Relaxed structures from a DFT study of AlH adsorbed on Al/Ni-terminated NiAl(110)

They can include metastable forms and reference structures, such as a clean host or a free molecule. Learned potentials proposed many of the starting structures, and made any amorphous part.

A slab (Al33HNi32), relaxed in rev-vdW-DF2 with the first 32 atoms held:
66
Lattice="9.9787 0 0 -3.3262 9.408 0 0 0 22.5" pbc="T T F"
Ni 0 0 6
Al 2.495 0 6
Ni 4.989 0 6
Al 7.484 0 6
Al -0.832 2.352 6
Ni 1.663 2.352 6
Al 4.158 2.352 6
Ni 6.652 2.352 6
Ni -1.663 4.704 6
Al 0.832 4.704 6
Ni 3.326 4.704 6
Al 5.821 4.704 6
Al -2.495 7.056 6
Ni 0 7.056 6
Al 2.495 7.056 6
Ni 4.989 7.056 6
Al 0.832 1.176 8.037
Ni 3.326 1.176 8.037
Al 5.821 1.176 8.037
Ni 8.316 1.176 8.037
Ni 0 3.528 8.037
Al 2.495 3.528 8.037
Ni 4.989 3.528 8.037
Al 7.484 3.528 8.037
Al -0.832 5.88 8.037
Ni 1.663 5.88 8.037
Al 4.158 5.88 8.037
Ni 6.653 5.88 8.037
Ni -1.663 8.232 8.037
Al 0.832 8.232 8.037
Ni 3.326 8.232 8.037
Al 5.821 8.232 8.037
Al 2.495 0 10.049
Ni 9.967 0.002 10.041
Ni 1.654 2.35 10.038
Ni 6.658 2.341 10.041
Ni 3.325 4.713 10.038
Al 5.821 4.704 10.049
Ni 8.317 4.695 10.038
Ni 0.009 7.058 10.038
Ni 4.984 7.066 10.041
Ni 1.675 9.406 10.041
Al 7.484 0 10.059
Al -0.832 2.351 10.07
Al 4.149 2.358 10.054
Al 0.832 4.704 10.069
Al -2.486 7.05 10.054
Al 2.495 7.057 10.07
Ni 3.292 1.175 11.973
Ni 8.303 1.157 12.049
Ni -0.001 3.527 11.995
Ni 4.979 3.56 11.973
Ni 6.663 5.847 11.973
Ni 1.664 5.881 11.995
Ni -1.629 8.232 11.973
Ni 3.34 8.25 12.049
Al 5.753 1.224 12.123
Al 5.889 8.184 12.123
Al 0.816 1.166 12.178
Al 2.487 3.533 12.167
Al 7.481 3.509 12.178
Al -0.823 5.874 12.167
Al 4.162 5.898 12.178
Al 0.848 8.242 12.178
Al 7.484 -0.001 13.945
H 4.156 9.407 15.534

A slab (Al33HNi32), relaxed in rev-vdW-DF2 with the first 32 atoms held:
66
Lattice="9.9787 0 0 -3.3262 9.408 0 0 0 22.5" pbc="T T F"
Ni 0 0 6
Al 2.495 0 6
Ni 4.989 0 6
Al 7.484 0 6
Al -0.832 2.352 6
Ni 1.663 2.352 6
Al 4.158 2.352 6
Ni 6.652 2.352 6
Ni -1.663 4.704 6
Al 0.832 4.704 6
Ni 3.326 4.704 6
Al 5.821 4.704 6
Al -2.495 7.056 6
Ni 0 7.056 6
Al 2.495 7.056 6
Ni 4.989 7.056 6
Al 0.832 1.176 8.037
Ni 3.326 1.176 8.037
Al 5.821 1.176 8.037
Ni 8.316 1.176 8.037
Ni 0 3.528 8.037
Al 2.495 3.528 8.037
Ni 4.989 3.528 8.037
Al 7.484 3.528 8.037
Al -0.832 5.88 8.037
Ni 1.663 5.88 8.037
Al 4.158 5.88 8.037
Ni 6.653 5.88 8.037
Ni -1.663 8.232 8.037
Al 0.832 8.232 8.037
Ni 3.326 8.232 8.037
Al 5.821 8.232 8.037
Ni -0.001 0.009 10.038
Al 2.495 0 10.049
Ni 1.657 2.362 10.041
Ni 6.661 2.354 10.038
Ni -1.652 4.702 10.041
Ni 3.314 4.706 10.041
Al 5.821 4.704 10.049
Ni 0.006 7.045 10.041
Ni 4.981 7.054 10.038
Ni 1.664 9.399 10.038
Al 7.484 0 10.069
Al 4.166 2.346 10.054
Al -0.831 2.353 10.07
Al 0.831 4.704 10.059
Al 2.494 7.055 10.07
Al 7.476 7.062 10.054
Ni 3.337 1.144 11.973
Ni 8.316 1.177 11.994
Ni 0.013 3.547 12.049
Ni 5.023 3.529 11.973
Ni 1.65 5.861 12.047
Ni 6.618 5.88 11.973
Ni 3.326 8.232 11.994
Ni -1.674 8.264 11.973
Al 2.562 3.48 12.123
Al -0.899 5.928 12.123
Al 0.835 1.194 12.178
Al 5.829 1.171 12.167
Al 7.5 3.537 12.178
Al 4.141 5.871 12.178
Al 0.828 8.213 12.178
Al 5.813 8.237 12.167
Al 0.832 4.705 13.944
H 0.829 4.7 15.533

A slab (Al33HNi32), relaxed in rev-vdW-DF2 with the first 32 atoms held:
66
Lattice="9.9787 0 0 -3.3262 9.408 0 0 0 22.5" pbc="T T F"
Ni 0 0 6
Al 2.495 0 6
Ni 4.989 0 6
Al 7.484 0 6
Al -0.832 2.352 6
Ni 1.663 2.352 6
Al 4.158 2.352 6
Ni 6.652 2.352 6
Ni -1.663 4.704 6
Al 0.832 4.704 6
Ni 3.326 4.704 6
Al 5.821 4.704 6
Al -2.495 7.056 6
Ni 0 7.056 6
Al 2.495 7.056 6
Ni 4.989 7.056 6
Al 0.832 1.176 8.037
Ni 3.326 1.176 8.037
Al 5.821 1.176 8.037
Ni 8.316 1.176 8.037
Ni 0 3.528 8.037
Al 2.495 3.528 8.037
Ni 4.989 3.528 8.037
Al 7.484 3.528 8.037
Al -0.832 5.88 8.037
Ni 1.663 5.88 8.037
Al 4.158 5.88 8.037
Ni 6.653 5.88 8.037
Ni -1.663 8.232 8.037
Al 0.832 8.232 8.037
Ni 3.326 8.232 8.037
Al 5.821 8.232 8.037
Ni 0 -0.001 10.031
Al 2.495 0.001 10.048
Al 9.141 2.344 10.048
Ni 1.654 2.356 10.031
Al 4.157 2.353 10.043
Ni 6.652 2.352 10.031
Ni -1.657 4.697 10.031
Ni 3.317 4.713 10.048
Al 5.822 4.705 10.048
Al -2.493 7.056 10.043
Ni 0.011 7.05 10.048
Ni 4.984 7.064 10.033
Ni 1.673 9.405 10.034
Al 7.484 0 10.061
Al 0.838 4.713 10.082
Al 2.49 7.049 10.128
Ni 3.317 1.198 11.966
Ni 8.317 1.178 11.983
Ni -0.031 3.483 11.963
Ni 4.991 3.516 11.969
Ni 6.676 5.879 11.966
Ni -1.675 8.23 11.969
Al 2.501 3.506 12.143
Al -0.854 5.879 12.143
Al 4.225 5.857 12.112
Al 0.787 8.287 12.112
Ni 3.363 8.284 12.08
Al 0.83 1.169 12.171
Al 5.812 1.191 12.169
Al 7.478 3.524 12.171
Ni 1.62 5.817 12.199
Al 5.838 8.229 12.169
H 1.528 5.682 13.77
Al 2.582 7.181 13.99
